Relaxed point defects in IrSc4Sb4BiI30 (P1)

Each is one defect in a periodic cell, named by the atoms that it adds and removes. Nearby atoms may have rearranged, and its site needn't be the most stable one. Unless it was free, the lattice is the bulk crystal's, which may come from another functional.

Mg in place of one Sc atom (Bi2I60Ir2MgSb8Sc7, charge +1), relaxed in r2SCAN+rVV10:
80
Lattice="8.4724 -2.6676 -9.6202 -2.1138 -12.9334 -0.0019 -16.9453 -2.6661 -9.6209" pbc="T T T"
I -8.381 -12.16 -17.499
Sb -8.444 -15.066 -17.297
I -6.298 -5.189 -17.244
I -6.366 -9.133 -15.593
I -10.631 -9.029 -15.537
I -10.793 -14.998 -15.4
Mg -6.351 -12.028 -15.391
I -6.422 -14.945 -15.186
I -0.011 -6.07 -13.762
I -12.665 -6.054 -13.735
I -8.396 -5.947 -13.621
I -4.367 -5.896 -13.643
Sb -8.423 -9.006 -13.495
Sc 0.025 -8.951 -13.475
Sc -12.661 -8.936 -13.461
I -8.364 -11.956 -13.315
I -4.292 -11.982 -13.35
I 0.02 -11.824 -13.272
I -12.681 -11.824 -13.224
I -8.55 -15.833 -11.789
I -16.764 -15.661 -11.794
I -4.087 -15.682 -11.764
I -12.744 -15.593 -11.659
I -0.044 -15.586 -11.656
Bi -14.813 -5.795 -11.565
Sc -6.388 -5.812 -11.576
Bi -2.129 -5.812 -11.553
I -14.73 -8.861 -11.432
I -2.017 -8.881 -11.427
I -10.683 -8.835 -11.401
I 2.025 -8.808 -11.403
I -6.355 -8.692 -11.301
I -14.898 -12.661 -9.846
I -2.194 -12.691 -9.838
Sc -14.836 -15.58 -9.628
Sc -2.117 -15.586 -9.625
Sb 2.132 -15.561 -9.588
I -10.369 -12.607 -9.596
I -6.585 -12.587 -9.603
I 2.357 -12.546 -9.583
I 6.161 -12.53 -9.625
Sb -8.467 -2.671 -9.593
I -8.385 -5.691 -9.469
I -4.385 -5.664 -9.475
I -17.062 -5.616 -9.474
I 4.358 -5.651 -9.439
I -12.666 -5.512 -9.359
I 0.053 -5.533 -9.389
I -8.494 -9.817 -7.872
I 4.234 -9.773 -7.858
I -12.74 -9.476 -7.826
I -4.15 -9.484 -7.826
I -0.066 -9.464 -7.795
Ir -8.481 -12.492 -7.678
Sb -4.263 -12.488 -7.676
Ir 4.294 -12.466 -7.701
I -2.047 -2.574 -7.587
I -10.705 -2.514 -7.56
I 2.015 -2.517 -7.55
I -6.325 -2.25 -7.486
I 6.427 -2.224 -7.512
I -2.121 -6.476 -5.973
I -10.456 -6.441 -5.976
I 2.278 -6.413 -5.963
I -6.4 -6.327 -5.919
I -10.371 -12.425 -5.777
I 2.39 -12.433 -5.791
Sb -10.662 -9.406 -5.776
Sc -2.128 -9.36 -5.752
I -6.605 -12.362 -5.746
Sb 2.13 -9.391 -5.74
I -2.169 -12.248 -5.513
I -4.17 -3.224 -3.979
I -0.122 -3.197 -4.018
Sb -4.225 -6.225 -3.83
I -0.105 -9.292 -3.689
I -4.135 -9.248 -3.663
I -4.301 -13.121 -2.179
Sc -2.129 -3.083 -1.926
I -2.125 -5.966 -1.682

Mg in place of one Sc atom (Bi2I60Ir2MgSb8Sc7, atomic moments summing to 0.8 μB), relaxed in r2SCAN+rVV10:
80
Lattice="8.4724 -2.6676 -9.6202 -2.1138 -12.9334 -0.0019 -16.9453 -2.6661 -9.6209" pbc="T T T"
I -8.376 -12.143 -17.464
Sb -8.501 -15.147 -17.321
I -6.288 -5.232 -17.205
I -6.346 -9.151 -15.589
I -10.628 -8.993 -15.546
I -10.852 -15.059 -15.388
Sc -6.364 -12.034 -15.388
I -6.408 -14.918 -15.148
I -12.693 -6.051 -13.74
I 0.017 -6.043 -13.731
I -8.402 -5.902 -13.605
I -4.362 -5.875 -13.628
Sc -12.69 -8.906 -13.485
Sb -8.469 -8.91 -13.462
Sc 0.044 -8.93 -13.504
I -4.35 -11.972 -13.317
I -8.39 -11.925 -13.328
I -12.658 -11.8 -13.261
I 0.052 -11.813 -13.258
I -8.537 -15.816 -11.785
I -16.811 -15.673 -11.756
I -4.056 -15.674 -11.773
I -12.763 -15.586 -11.661
I -0.016 -15.607 -11.658
Bi -14.906 -5.801 -11.56
Bi -2.104 -5.807 -11.551
Sc -6.369 -5.776 -11.541
I -14.729 -8.87 -11.442
I -2.014 -8.866 -11.444
I -10.677 -8.811 -11.41
I 2.024 -8.807 -11.402
I -6.358 -8.655 -11.303
I -14.902 -12.697 -9.85
I -2.172 -12.687 -9.85
Sb 4.281 -2.705 -9.654
Sb -10.594 -15.58 -9.587
Sc -2.116 -15.576 -9.612
I -10.372 -12.581 -9.59
I -6.581 -12.575 -9.617
I 2.34 -12.603 -9.607
I 6.13 -12.598 -9.626
Sc -12.727 -2.67 -9.632
I -8.365 -5.675 -9.453
I -17.065 -5.632 -9.469
I -4.36 -5.633 -9.466
I 4.333 -5.607 -9.454
I -12.655 -5.521 -9.394
I 0.063 -5.525 -9.386
I -8.481 -9.811 -7.862
I 4.238 -9.822 -7.868
I -12.773 -9.471 -7.809
I -4.143 -9.478 -7.845
I -0.069 -9.474 -7.8
Ir -8.463 -12.504 -7.684
Sb -4.261 -12.473 -7.688
Ir 4.223 -12.517 -7.71
I -2.045 -2.569 -7.6
I -10.704 -2.516 -7.557
I 2.038 -2.533 -7.582
I -6.323 -2.255 -7.494
I 6.381 -2.251 -7.538
I -2.107 -6.477 -5.963
I -10.45 -6.404 -5.965
I 2.271 -6.428 -5.972
I -6.405 -6.314 -5.92
I 2.325 -12.453 -5.797
I -10.354 -12.431 -5.77
I -6.585 -12.371 -5.762
Sb -10.582 -9.398 -5.751
Sc -2.142 -9.358 -5.744
Sb 2.125 -9.414 -5.746
I -2.177 -12.252 -5.516
I -4.183 -3.24 -3.994
I -0.104 -3.211 -4.042
Sb -4.18 -6.169 -3.791
I -4.141 -9.252 -3.707
I -0.099 -9.301 -3.699
I -4.319 -13.105 -2.166
Mg -2.106 -3.107 -1.953
I -2.152 -6.002 -1.664

Mg in place of one Sc atom (Bi4I120Ir4MgSb16Sc15, charge -1), relaxed in r2SCAN+rVV10:
160
Lattice="-6.3586 15.601 9.6221 14.8227 12.9327 0.0022 -14.8315 10.2674 -9.619" pbc="T T T"
I -4.246 16.055 -7.859
I -8.562 16.397 -7.792
Sb -12.744 13.399 -7.681
I -12.63 10.372 -7.589
I -2.083 23.628 -7.499
I -10.597 19.391 -5.973
I -6.218 19.442 -5.99
I 2.105 19.365 -5.984
I -2.139 19.545 -5.924
I -6.112 13.417 -5.757
I -2.358 13.487 -5.763
Sc -10.569 16.494 -5.766
Sc 2.092 16.522 -5.761
I -4.015 26.375 -5.768
I -0.256 26.422 -5.758
Sb -6.29 16.515 -5.697
I -10.651 13.611 -5.515
I -6.33 9.564 -4.109
I -4.229 22.504 -4.115
I -2.044 9.69 -3.979
I -12.63 22.625 -3.97
I -8.602 22.646 -4.009
I 0.062 22.631 -3.96
I 4.112 22.648 -4.01
Sc -6.338 6.678 -3.865
Sc -16.922 19.616 -3.864
Mg -4.223 19.605 -3.868
Sb -12.685 19.621 -3.834
Sb -0.101 19.622 -3.83
I -12.634 16.607 -3.716
I -8.596 16.578 -3.679
I 0.065 16.602 -3.718
I 4.118 16.566 -3.689
I -6.476 29.504 -3.689
I -4.205 16.704 -3.634
I 8.507 16.737 -3.623
I -2.086 29.67 -3.626
I -0.069 12.707 -2.161
I -10.659 25.65 -2.16
I 2.05 25.631 -2.159
I -8.341 12.87 -2.126
I 4.36 12.86 -2.122
I -6.21 25.776 -2.132
I -4.298 12.928 -2.033
I 8.407 12.925 -2.039
Bi -6.299 22.654 -1.973
I -2.176 25.848 -2.045
I -14.894 25.868 -2.038
Bi -8.476 9.813 -1.93
Sc -0.016 9.816 -1.919
Bi 4.244 9.805 -1.923
Bi -19.056 22.746 -1.924
Sc 2.091 22.719 -1.918
Sc -10.581 22.752 -1.906
I -4.327 6.79 -1.788
I -14.925 19.723 -1.788
I -6.271 19.666 -1.796
I -2.19 19.72 -1.782
I 6.449 19.677 -1.808
I -4.144 32.611 -1.808
I 0.004 6.931 -1.698
I -10.589 19.86 -1.696
I 2.11 19.881 -1.671
I -8.481 32.806 -1.687
I -6.428 15.849 -0.234
I 6.281 15.846 -0.236
I -17.017 28.787 -0.231
I -4.295 28.771 -0.231
I -0.231 3.033 0.001
Sb 10.594 12.948 0.043
Sc -6.358 12.967 -0.004
Sb -2.12 12.952 0.04
Sc 6.356 12.962 -0.003
I -1.904 15.946 0.017
I -10.831 15.963 0.005
I 1.875 15.971 0.002
I 10.8 15.951 0.021
Sc -16.941 25.906 0.002
Sb -12.698 25.882 0.04
Sc -4.259 25.878 -0.026
Sb -0.009 25.871 0.033
I -12.5 28.879 0.032
I -8.71 28.902 -0.002
I 0.208 28.88 0.023
I -8.601 22.878 0.147
I -2.002 9.899 0.168
I 1.992 9.948 0.164
I 10.714 9.912 0.168
I -6.309 10.082 0.243
I 6.404 10.076 0.241
I -12.604 22.839 0.164
I 0.113 22.843 0.183
I 4.117 22.899 0.166
I -16.891 23.02 0.231
I -4.181 23.001 0.236
I -6.485 35.818 0.161
I -2.126 5.804 1.755
I 2.199 6.125 1.792
I -12.73 18.734 1.752
I -0.023 18.726 1.757
I -8.386 19.061 1.788
I -4.313 19.06 1.818
I 4.328 19.064 1.789
I 8.398 19.058 1.82
I -6.272 31.985 1.771
I -2.184 31.976 1.816
Ir -0.006 16.034 1.934
Ir 12.705 16.044 1.929
Sb -8.517 16.061 1.928
Sb 4.188 16.058 1.931
Ir -10.595 28.966 1.938
Sb -6.397 28.985 1.927
Ir 2.107 28.975 1.936
I -8.403 13.038 2.032
I 4.309 13.039 2.031
I -6.287 25.961 2.025
I -4.35 13.079 2.072
I 8.36 13.066 2.071
I 0.036 13.352 2.134
I -14.939 26.009 2.071
I -2.24 25.999 2.064
I -10.55 26.279 2.115
I 2.15 26.292 2.129
I -6.364 22.049 3.643
I -4.088 9.206 3.662
I -0.051 9.292 3.701
I 6.347 22.048 3.651
I -14.681 22.135 3.659
I -1.969 22.132 3.656
I -10.646 22.22 3.703
I 2.063 22.224 3.707
I -1.901 16.108 3.845
I 0.211 29.037 3.847
I 1.865 16.161 3.867
Sb -2.118 19.127 3.863
Sb 10.599 19.122 3.874
Sc -6.368 19.159 3.863
Sc 6.344 19.157 3.867
I 3.979 29.092 3.867
Sb -0.013 32.056 3.87
I -6.41 16.284 4.104
I 6.294 16.28 4.104
I -4.291 29.23 4.1
I -2.093 12.238 5.51
I 0.008 25.161 5.511
I -4.366 25.326 5.614
I 4.307 25.294 5.645
I 8.347 25.319 5.612
Sb -8.472 22.288 5.78
Sc 0.014 22.271 5.762
Sb 4.24 22.292 5.79
I -4.362 19.233 5.933
I -8.407 19.273 5.912
I 4.308 19.274 5.917
I 0.036 19.399 5.998
I -4.106 15.535 7.5
I 6.287 28.313 7.456
Sc 6.34 25.424 7.704
I -2.029 22.339 7.807
I 2.022 22.389 7.839
